Relaxed surfaces of GdCuAl (P-62m)

Miller indices refer to the conventional cell with roughly a = 7.1 Å, c = 4.0 Å. A slab's termination, or an adsorbate's site, needn't be the most stable one. Unless it was free, the lattice is the bulk crystal's, which may come from another functional.

A (11-21) slab (15 Al, 15 Cu and 15 Gd atoms, net moment 116.4 μB), relaxed in r2SCAN with the first 15 atoms held:
45
Lattice="8.0969 0 0 -0.8684 8.0502 0 0 0 27.4528" pbc="T T F"
Cu 4.24 4.722 11.686
Al 6 6.682 11.771
Cu 3.18 0.536 13.018
Cu 0.192 3.219 13.018
Gd 5.987 1.397 13.243
Gd 0.747 6.102 13.243
Al 6 4.571 13.641
Al 3.901 6.455 13.641
Gd 2.998 3.339 13.9
Cu 6.36 7.083 14.35
Al 0.891 0.992 14.435
Cu 5.3 2.897 15.682
Cu 2.312 5.58 15.682
Gd 3.736 0.413 15.907
Gd 0.01 3.758 15.907
Gd 4.584 1.466 7.925
Cu 6.271 3.764 7.923
Gd 0.965 4.715 7.925
Cu 3.069 6.638 7.923
Al 7.794 1.704 8.341
Al 0.858 7.932 8.341
Gd 6.001 6.683 8.561
Al 3.897 4.34 9.05
Cu 2.107 2.346 9.099
Cu 6.151 0.873 10.304
Cu 0.208 6.209 10.304
Gd 6.752 3.765 10.617
Gd 3.019 7.117 10.617
Al 3.896 2.228 10.972
Al 1.797 4.113 10.972
Gd 0.871 0.97 11.273
Al 6.877 0.756 16.314
Al 0.014 6.919 16.314
Gd 5.116 5.697 16.528
Cu 1.216 1.354 16.999
Al 3.003 3.345 17.017
Cu 7.373 5.162 18.449
Cu 4.342 7.884 18.449
Gd 5.871 2.69 18.612
Gd 2.045 6.126 18.612
Al 2.984 1.286 18.924
Al 0.958 3.104 18.924
Gd 7.179 7.995 19.171
Cu 3.372 3.755 19.452
Al 5.039 5.611 19.571

A (20-21) slab (15 Al, 15 Cu and 15 Gd atoms, net moment 115.9 μB), relaxed in r2SCAN with the first 16 atoms held:
45
Lattice="6.9565 0 0 3.4783 10.2449 0 0 0 26.7551" pbc="T T F"
Al 5.328 8.378 11.756
Cu 6.957 2.665 12.568
Gd 5.511 5.23 12.563
Al 7.771 7.549 12.896
Cu 6.957 10.053 12.974
Gd 9.848 10.053 12.974
Al 4.292 2.313 13.052
Gd 2.033 4.632 13.385
Cu 3.478 7.197 13.38
Al 1.85 1.484 14.192
Cu 6.957 6.016 15.004
Gd 5.511 8.581 14.999
Al 4.292 0.655 15.333
Cu 3.478 3.159 15.411
Gd 6.369 3.159 15.411
Al 4.292 5.664 15.488
Gd 8.902 8.907 7.775
Cu 3.322 6.205 7.939
Al 0.784 0.901 8.096
Gd 2.886 3.315 8.069
Cu 6.988 3.335 8.249
Al 7.763 5.81 8.226
Gd 5.49 8.159 8.495
Cu 3.27 0.43 8.594
Al 5.314 5.023 9.248
Gd 5.477 1.867 10.131
Cu 3.488 9.578 10.094
Al 7.789 4.218 10.489
Cu 6.929 6.713 10.529
Gd 2.893 6.742 10.579
Al 7.747 9.204 10.614
Cu 3.472 3.866 10.886
Gd 2.043 1.316 11.008
Gd 8.948 7.972 15.705
Cu 6.939 0.326 15.846
Al 1.85 4.846 16.682
Gd 2.055 1.705 17.428
Cu 6.884 9.353 17.555
Al 4.285 4.098 17.737
Cu 3.42 6.563 17.733
Gd 6.364 6.538 17.876
Al 4.313 9.05 17.888
Cu 6.851 3.697 18.022
Gd 5.449 1.09 18.219
Al 8.918 8.318 18.712
